Relaxed structures: amorphous Ge32In16Se52

A learned potential made each cell by melting and quenching, and DFT then relaxed it at 0 K.

A cell of the glass, with its volume free (Ge32In16Se52), relaxed in r2SCAN+rVV10:
100
Lattice="13.8403 0 0 0 13.8403 0 0 0 13.8403" pbc="T T T"
Se 12.92 11.976 0.217
Se 7.54 1.54 0.353
Se 9.487 11.384 0.359
Se 1.326 9.412 0.782
Se 6.368 5.134 0.927
In 7.604 9.527 0.898
Se 9.297 7.51 1.05
Se 4.877 9.022 1.06
Ge 10.975 9.459 1.053
Se 3.798 2.307 1.338
Ge 9.718 1.238 1.557
Se 10.23 3.729 1.637
Se 2.779 6.014 1.647
In 1.101 12.241 1.89
Se 3.731 12.541 2.077
Ge 0.219 3.139 2.158
In 6.175 2.892 2.302
Se 13.556 0.757 2.491
Ge 5.095 6.456 2.748
Ge 7.863 13.261 2.86
Ge 11.956 3.827 3.324
Se 7.189 10.623 3.299
In 2.462 3.535 3.547
In 4.507 10.483 3.541
Se 11.779 6.236 3.635
Ge 10.893 9.641 3.598
Se 11.446 12.088 3.617
Ge 1.618 7.458 3.694
Ge 13.36 8.946 4.196
Se 0.986 10.992 4.212
Se 6.675 1.21 4.334
Se 4.85 4.428 4.332
Se 8.362 4.755 4.632
Ge 9.486 12.887 4.739
Ge 13.817 0.718 4.894
Se 3.541 8.464 4.932
Se 2.437 1.185 4.965
Se 1.351 5.513 5.27
Ge 7.017 8.087 5.284
Ge 10.193 6.024 5.409
Ge 12.365 2.697 5.628
Ge 13.21 12.204 5.69
Se 5.121 11.902 5.84
Se 10.5 0.989 5.976
In 8.369 2.539 5.959
Se 9.45 8.206 6.02
In 3.757 5.926 6.372
Ge 6.929 10.388 6.492
Se 13.099 8.539 6.654
Se 8.963 11.722 6.789
Se 6.31 6.468 7.123
Se 11.307 5.177 7.285
Se 1.653 12.351 7.268
In 2.697 1.145 7.601
Se 4.095 3.607 7.911
Ge 4.045 11.383 8.112
Se 2.822 7.615 8.371
In 11.055 8.338 8.487
Ge 11.605 12.223 8.49
Ge 12.488 2.059 8.583
Se 7.932 2.94 8.586
Ge 0.753 9.136 8.576
Se 4.861 13.767 8.659
Se 6.593 10.346 8.909
Ge 0.291 5.186 8.961
In 5.474 8.018 9.023
Ge 0.311 12.619 9.265
In 9.787 4.674 9.422
Se 0.913 1.22 9.587
Se 8.903 7.141 9.655
Ge 8.413 0.782 9.821
Se 10.963 0.457 9.883
Se 13.423 7.369 9.994
Ge 4.058 4.243 10.19
Se 11.131 10.491 10.165
Se 12.303 3.901 10.299
Se 1.861 4.619 11.023
Se 5.044 6.355 11.06
Ge 2.489 7.19 11.075
Ge 1.536 11.415 11.14
In 4.617 0.221 11.239
Se 3.524 10.053 11.195
Se 5.303 2.758 11.598
Ge 8.535 11.504 11.757
Ge 8.806 2.024 12.132
Se 9.205 4.444 12.106
In 9.47 7.764 12.147
Se 7.309 9.323 12.063
In 13.328 0.521 12.233
Se 2.413 13.265 12.537
Ge 13.839 10.188 12.727
Se 6.277 12.648 12.701
Ge 11.973 8.494 12.802
Se 10.633 0.817 13.14
In 11.728 4.35 13.281
In 4.197 11.274 13.546
Se 0.219 3.062 13.627
Se 13.066 6.572 13.719
Ge 2.95 7.793 13.735
Ge 4.113 4.366 13.79

A cell of the glass, with its volume free (Ge32In16Se52), relaxed in r2SCAN+rVV10:
100
Lattice="14.0139 0 0 0 14.0139 0 0 0 14.0139" pbc="T T T"
Se 12.771 11.553 0.187
Se 8.932 12.595 0.246
Se 0.647 7.897 0.285
Ge 3.179 12.927 0.344
In 5.059 3.734 0.783
Se 13.313 4.033 0.822
Ge 5.176 9.875 0.796
Ge 12.21 1.968 0.952
Se 2.801 2.523 1.192
Se 10.309 6.665 1.222
In 1.088 10.396 1.223
Ge 2.91 7.127 1.328
Se 5.268 12.261 1.299
Se 7.111 2.31 1.547
Se 7.365 9.451 1.641
In 13.423 13.724 1.7
Se 5.842 5.904 2.036
Ge 11.504 10.535 2.151
Se 1.805 12.832 2.36
Se 3.473 9.337 2.46
In 9.575 13.824 2.461
Ge 8.242 4.299 2.578
Ge 13.403 7.034 2.611
Se 10.414 2.312 2.706
In 4.922 0.77 3.183
Se 13.61 9.519 3.346
Se 1.679 6.254 3.528
Se 11.726 12.715 3.501
Se 7.617 13.196 4.039
Se 0.123 1.763 4.139
Ge 8.702 9.856 4.11
In 5.318 5.048 4.45
Se 3.616 3.101 4.494
Se 9.259 7.52 4.895
Se 12.221 5.207 4.995
In 11.767 2.586 5.085
Se 7.688 4.072 5.185
Ge 2.367 8.046 5.269
Se 6.432 9.537 5.341
Se 3.874 12.79 5.404
Ge 0.545 4.853 5.667
In 12.081 8.142 5.705
Ge 8.19 0.296 6.044
Se 10.708 10.893 5.963
Se 0.12 12.47 6.071
Ge 0.836 0.753 6.15
Se 4.434 6.772 6.219
Ge 6.692 2.226 6.487
Ge 3.203 0.585 6.83
Ge 10.472 0.936 6.823
Ge 4.275 2.885 6.867
In 5.475 11.424 6.891
Se 0.863 7.048 7.029
In 7.966 8.272 7.048
In 11.82 12.793 7.563
Ge 2.905 5.354 7.694
Se 7.664 12.596 7.701
Se 13.713 1.987 7.834
Ge 9.811 9.971 7.975
Ge 1.305 11.471 8.124
Se 11.37 5.131 8.45
Se 7.467 3.001 8.645
Se 4.252 9.912 8.656
Se 11.759 8.723 8.752
Se 2.743 13.454 8.92
Ge 9.504 1.823 8.994
Se 7.696 6.631 9.074
Se 10.04 11.716 9.596
Se 4.008 6.438 9.712
Se 13.463 12.338 9.667
Ge 6.456 13.831 9.73
Ge 13.639 5.313 9.776
Se 3.074 2.686 9.907
In 0.821 1.136 10.061
Ge 10.878 3.514 10.142
In 10.294 6.915 10.246
Ge 5.333 9.99 10.745
Ge 11.933 10.501 10.704
Ge 7.05 8.191 10.827
Se 8.594 0.623 10.925
Se 13.021 3.249 11.112
Ge 3.613 4.634 11.146
Se 6.628 11.88 11.323
Ge 4.749 1.373 11.538
Se 12.722 6.913 11.572
Se 9.187 8.951 11.736
Se 9.537 4.701 11.776
Ge 1.718 7.566 11.955
Se 5.605 3.648 12.168
Ge 10.545 13.345 12.475
Se 0.726 0.552 12.616
Se 2.011 5.245 12.735
Se 6.227 6.914 12.671
Ge 3.996 9.095 12.72
Se 2.415 11.13 12.904
Se 10.705 1.708 13.163
Ge 2.938 1.121 13.283
In 11.595 5.351 13.391
In 6.703 0.156 13.498
In 8.36 7.721 13.989

A cell of the glass, with its volume free (Ge32In16Se52), relaxed in r2SCAN+rVV10:
100
Lattice="13.9218 0 0 0 13.9218 0 0 0 13.9218" pbc="T T T"
Ge 6.75 13.384 0.124
In 1.878 3.222 0.168
Ge 12.975 11.185 0.194
Se 7.078 3.779 0.526
Se 12.191 3.926 0.577
Se 3.393 11.008 0.554
In 3.59 7.442 0.778
Se 0.599 0.833 1.095
In 4.577 2.925 1.18
Se 8.013 11.651 1.155
In 9.896 9.3 1.699
Se 10.104 1.594 1.809
Se 1.488 8.589 1.813
Ge 8.183 5.63 1.921
Se 5.795 0.619 1.963
Ge 10.307 4.161 1.99
Ge 12.953 2.427 2.425
Se 11.602 7.179 2.546
Se 1.105 4.158 2.579
Se 4.81 6.07 2.633
Se 12.597 11.21 2.551
Ge 4.051 11.39 2.874
Ge 6.518 11.309 2.987
Se 6.788 8.966 3.274
In 8.108 1.046 3.374
Se 2.944 13.374 3.4
Ge 3.358 3.874 3.651
In 0.31 6.784 3.817
In 0.692 12.198 3.932
Se 7.137 3.308 4.274
Ge 10.747 4.544 4.508
Ge 3.509 9.506 4.521
Ge 10.61 7.01 4.7
Se 7.112 12.863 4.748
Ge 4.649 7.132 4.851
Se 0.033 0.659 5.14
In 8.669 8.798 5.06
Se 10.371 10.895 5.435
Se 3.871 1.861 5.524
Se 2.808 5.473 5.52
Ge 9.009 3.366 5.733
Se 12.785 4.115 5.749
Se 1.522 10.373 5.702
Se 9.766 1.112 5.807
Se 12.399 7.781 6.21
Ge 4.909 10.006 6.623
Ge 1.963 0.865 6.672
In 12.118 1.605 6.946
In 8.453 11.945 6.902
Se 6.38 5.319 7.046
Se 4.645 12.384 7.052
Se 7.231 9.503 7.225
Ge 11.657 9.848 7.25
In 3.997 3.798 7.364
Ge 2.103 12.371 7.789
Se 1.246 2.972 7.894
Ge 8.342 4.165 7.955
Ge 13.363 11.572 7.961
In 12.113 5.295 8.054
Se 9.614 6.257 8.095
Se 11.533 13.148 8.192
Se 3.815 8.686 8.328
In 5.584 6.902 8.999
Se 5.422 1.99 9.149
Se 10.154 9.568 9.084
Se 8.235 13.139 9.109
Se 11.572 2.948 9.242
In 5.672 13.272 9.342
Se 13.716 6.927 9.366
Se 3.688 5.162 9.703
Se 0.988 0.204 9.831
Ge 9.096 2.576 9.827
Ge 1.956 2.391 10.2
Ge 2.488 10.881 10.388
Se 13.305 10.946 10.411
Ge 9.685 6.655 10.591
Se 7.498 7.897 10.605
Ge 10.987 12.12 10.575
In 11.959 8.576 10.871
Se 5.018 11.283 11.032
Ge 4.36 3.102 11.101
Se 9.18 4.412 11.57
In 0.746 5.966 11.634
Se 0.275 3.311 11.831
Se 2.122 8.867 11.823
Ge 1.685 12.908 11.768
Se 11.812 0.433 12.043
Ge 6.66 4.513 12.146
Se 8.116 0.54 12.481
Se 3.468 0.477 12.554
Ge 6.862 6.946 12.788
Se 2.931 5.563 13.02
Se 12.915 7.364 13.129
Se 10.933 10.468 13.078
Ge 4.721 12.456 13.109
Ge 13.669 13.405 13.244
Se 5.517 8.714 13.551
Ge 0.535 9.199 13.591
Ge 10.108 13.655 13.813
Se 8.988 7.07 13.905

A cell of the glass, with its volume free (Ge32In16Se52), relaxed in r2SCAN+rVV10:
100
Lattice="13.9783 0 0 0 13.9783 0 0 0 13.9783" pbc="T T T"
In 6.357 5.878 0.002
In 5.438 1.482 0.337
Se 10.306 13.41 0.304
Se 1.915 8.611 0.473
Se 0.488 3.281 0.601
Se 3.933 5.076 0.57
Se 5.585 8.558 0.654
Se 13.951 13.562 0.789
Se 8.806 6.696 0.853
In 12.169 1.496 1.1
Se 3.248 0.283 1.344
Ge 13.527 8.866 1.367
Ge 7.863 9.022 1.613
Ge 2.46 6.508 1.713
Ge 8.421 3.335 2.071
Ge 0.501 5.017 2.264
Ge 12.346 6.479 2.282
In 4.15 10.447 2.377
Ge 6.529 0.342 2.511
Ge 10.696 4.378 2.584
In 9.705 12.263 2.582
Se 7.015 11.93 2.858
Se 10.519 9.698 2.99
Se 8.688 1.128 3.101
Se 6.487 4.336 3.127
Se 0.37 10.597 3.064
Se 11.779 2.397 3.461
Se 3.332 7.631 3.74
Se 1.779 3.927 3.962
Ge 3.469 12.789 4.27
Se 11.481 13.035 4.357
Se 5.164 0.714 4.497
Se 7.267 7.831 4.506
Ge 12.206 10.758 4.467
In 1.081 8.616 4.707
Se 9.989 5.005 4.845
Ge 7.693 5.534 4.771
Se 13.035 6.964 4.978
Se 1.384 0.156 5.09
Ge 9.632 8.415 5.216
Ge 6.668 12.784 5.578
In 0.608 5.077 5.952
In 4.278 5.918 5.99
Ge 8.498 2.565 6.088
Se 4.615 11.592 6.197
Se 8.863 10.429 6.482
Ge 2.539 1.601 6.847
Ge 5.156 3.187 6.756
Se 7.305 4.665 6.984
Se 1.019 9.891 7.03
Ge 12.367 9.882 6.967
In 0.757 12.514 7.035
In 9.815 13.327 6.968
Se 10.693 2.34 7.305
Se 6.819 1.142 7.609
Se 0.478 3.001 7.634
Se 2.015 6.651 7.56
Se 12.322 12.162 7.947
Se 5.65 7.789 8.002
Se 9.373 6.739 8.503
In 8.139 9.05 8.587
Se 1.968 0.062 8.814
Ge 4.426 10.06 8.794
Se 4.578 3.683 9.112
In 2.12 4.524 9.089
Ge 10.367 2.959 9.543
Ge 12.215 8.787 9.558
Se 12.068 4.697 9.831
Ge 3.775 12.731 9.929
Ge 7.271 1.463 9.963
Se 6.606 10.75 9.958
Ge 4.722 6.682 10.057
Se 8.168 3.667 10.162
Ge 10.891 6.755 10.283
Se 10.338 10.219 10.311
Se 8.927 13.827 10.656
Ge 12.873 13.734 10.815
Ge 5.087 0.696 10.972
Ge 10.851 1.175 11.145
Se 0.237 1.843 11.243
Se 3.787 9.024 11.169
Se 13.821 9.752 11.292
Se 6.915 6.653 11.432
Se 1.508 5.267 11.529
In 1.544 7.821 11.92
Se 2.348 12.535 11.999
In 6.405 9.157 12.142
Se 3.991 2.445 12.245
In 13.067 4.049 12.378
Ge 10.382 9.378 12.585
Ge 10.163 6.91 12.727
Se 6.051 13.275 12.789
Se 10.806 2.731 13.111
In 1.816 0.99 13.167
Ge 12.384 12.703 13.17
Ge 12.576 10.245 13.381
Se 8.426 10.443 13.444
Se 12.414 6.435 13.513
Se 7.401 3.245 13.85
Ge 3.998 12.265 13.88

A cell of the glass, with its volume free (Ge32In16Se52), relaxed in r2SCAN+rVV10:
100
Lattice="13.9947 0 0 0 13.9947 0 0 0 13.9947" pbc="T T T"
Se 7.073 2.267 0.143
Ge 5.78 0.298 0.184
Ge 7.298 12.302 0.157
Ge 1.828 12.994 0.229
In 5.02 3.771 0.557
Se 2.757 2.505 0.96
Se 7.494 7.451 1.005
Ge 8.719 5.174 1.175
Se 4.4 6.31 1.36
Ge 3.631 0.333 1.514
Se 9.995 0.773 1.467
Se 12.201 11.457 1.468
Ge 2.056 5.624 1.657
Ge 12.947 4.5 1.753
Ge 0.196 12.649 2.052
Ge 11.823 2.205 2.184
Se 0.896 7.705 2.267
Se 8.101 11.678 2.344
Ge 11.564 8.205 2.44
In 2.562 9.828 2.447
Se 10.866 5.747 2.511
Se 13.886 0.956 2.877
In 8.977 9.036 2.857
Ge 5.541 11.816 3.065
Se 4.928 9.462 3.342
Se 5.939 3.44 3.501
In 5.585 6.033 3.798
Se 0.952 11.321 3.834
Ge 2.245 4.647 3.922
In 9.633 0.072 4.014
Se 3.49 0.44 3.956
Ge 3.818 2.752 4.403
Se 10.864 2.514 4.45
Se 7.682 7.278 4.666
Ge 0.53 7.549 4.902
Se 12.092 8.374 4.895
Se 0.156 4.982 4.969
Se 3.428 6.354 5.209
Se 11.478 12.57 5.154
In 12.732 0.822 5.301
Ge 6.64 12.169 5.346
Se 7.516 0.397 5.477
In 11.305 5.942 5.76
Se 8.496 10.648 5.788
Ge 8.983 4.79 6.476
Se 0.499 2.014 6.705
Se 3.963 2.704 6.796
Ge 7.424 8.589 6.906
Se 1.563 12.069 6.911
Se 4.882 9.416 7.018
Ge 6.411 3.44 7.138
Ge 5.522 11.696 7.53
In 9.864 12.807 7.649
In 3.29 5.242 7.806
Se 9.986 2.91 7.936
Se 12.999 5.51 7.922
Ge 0.848 0.1 7.989
Se 5.849 5.827 8.141
Se 9.462 6.729 8.087
Se 2.099 7.77 8.173
Ge 3.317 12.295 8.448
Se 10.824 10.399 8.974
Se 12.759 13.724 9.045
Se 2.818 0.442 9.324
Ge 8.594 1.155 9.266
Ge 4.192 8.506 9.319
Ge 13.154 11.207 9.431
Se 6.966 11.913 9.417
Se 6.322 2.493 9.476
Ge 11.261 5.797 9.508
Se 1.695 4.11 9.635
In 0.637 6.561 9.999
Ge 9.408 4.131 10.063
Se 3.061 10.677 10.264
Ge 6.783 4.81 10.361
In 12.578 2.574 10.498
Se 12.285 7.67 10.769
Se 7.662 8.312 10.858
In 9.273 10.421 11.032
Se 9.77 2.067 11.316
In 5.211 11.739 11.407
Ge 2.557 3.176 11.877
Se 13.068 11.702 11.905
Se 4.599 4.615 11.994
Ge 0.687 13.743 12
Se 4.6 0.155 12.118
Se 1.732 7.293 12.357
In 4.629 7.545 12.384
Se 8.964 12.802 12.372
Se 9.616 5.539 12.845
Ge 8.634 7.691 12.899
Se 12.965 1.143 13.173
Ge 1.411 5.049 13.226
Se 13.024 4.715 13.29
Ge 12.047 7.447 13.326
Se 10.239 9.395 13.351
Se 6.035 10.438 13.483
In 13.717 9.643 13.637
In 11.333 13.166 13.635
Se 2.32 10.616 13.936

A cell of the glass, with its volume free (Ge32In16Se52), relaxed in r2SCAN+rVV10:
100
Lattice="13.9099 0 0 0 13.9099 0 0 0 13.9099" pbc="T T T"
Se 3.788 7.357 0.126
Se 8.187 7.739 0.075
Ge 11.655 7.703 0.725
Ge 0.581 13.06 0.691
Se 2.12 1.102 0.887
Se 5.439 3.639 0.932
Se 13.058 4.244 1.115
Se 0.147 7.95 1.116
Se 7.584 0.662 1.282
Se 9.108 4.3 1.433
Ge 11.211 0.517 1.524
Ge 3.91 9.598 1.52
Ge 11.157 3.003 1.877
Ge 5.441 1.577 2.159
Se 8.762 11.318 2.289
Se 2.442 4.775 2.455
Ge 3.558 13.669 2.516
Se 1.103 11.683 2.62
Se 5.668 8.262 2.84
In 0.857 2.517 2.94
Se 10.619 8.054 2.927
In 0.207 5.982 3.129
Ge 9.186 13.706 3.107
In 11.971 10.732 3.247
Se 12.778 0.738 3.489
In 6.847 10.367 3.865
Ge 2.382 9.168 3.984
Ge 11.294 3.815 4.164
Ge 4.255 4.769 4.179
Se 2.463 0.901 4.49
Se 8.015 6.058 4.462
Ge 10.499 6.177 4.493
Ge 4.074 7.311 4.543
Se 0.061 8.317 4.456
Se 5.84 2.088 4.587
Ge 0.575 13.069 4.657
Ge 7.038 13.801 4.881
Se 13.522 4.111 4.973
Se 5.245 12.09 4.992
Se 10 2.275 5.413
In 7.819 3.612 5.432
Se 8.516 9.568 5.706
Se 2.317 10.302 6.131
Se 2.859 4.308 6.219
Se 11.913 11.305 6.301
Se 11.382 6.952 6.489
Ge 7.819 7.42 6.592
Se 5.293 7.818 6.714
Ge 1.04 8.254 6.826
Se 7.656 0.266 7.235
In 4.643 5.418 7.613
Ge 3.838 0.841 7.727
Ge 13.218 9.977 7.809
In 6.627 10.992 7.75
Se 0.084 1.838 7.863
Se 6.925 4.086 7.91
Ge 10.118 11.385 8.077
Ge 6.129 1.755 8.341
Ge 9.677 7.819 8.428
Se 10.856 13.825 8.46
Se 10.406 3.617 8.582
Se 0.02 5.4 8.687
Se 0.776 11.552 9.089
Ge 2.17 2.173 9.174
Ge 2.631 8.318 9.317
Se 4.338 12.821 9.298
Ge 12.691 3.405 9.403
Se 11.503 9.776 9.613
In 13.28 13.697 9.551
Ge 9.882 5.609 9.802
Ge 1.802 4.545 10.003
Se 3.736 6.026 10.036
Se 7.899 8.805 10.044
Se 7.176 1.664 10.514
In 9.69 0.423 10.745
Se 4.127 9.736 10.652
Se 0.54 8.162 10.822
Se 1.254 1.086 11.166
In 6.252 13.184 11.201
Se 7.934 5.132 11.398
Se 8.545 11.998 11.376
Se 11.69 5.766 11.462
In 13.422 10.573 11.528
In 2.849 12.933 11.516
Ge 7.242 7.411 11.768
Se 12.009 12.883 11.867
Ge 12.658 3.263 12.104
In 4.326 2.683 12.27
Se 1.451 4.445 12.376
Ge 5.134 8.552 12.406
Se 10.314 2.19 12.516
In 1.388 6.988 12.944
Se 1.613 11.283 13.117
Se 4.709 13.778 13.165
In 10.01 5.882 13.44
Ge 12.773 0.697 13.467
Se 5.899 10.443 13.641
In 8.725 10.394 13.644
Se 11.473 9.986 13.74
Ge 7.723 2.823 13.767
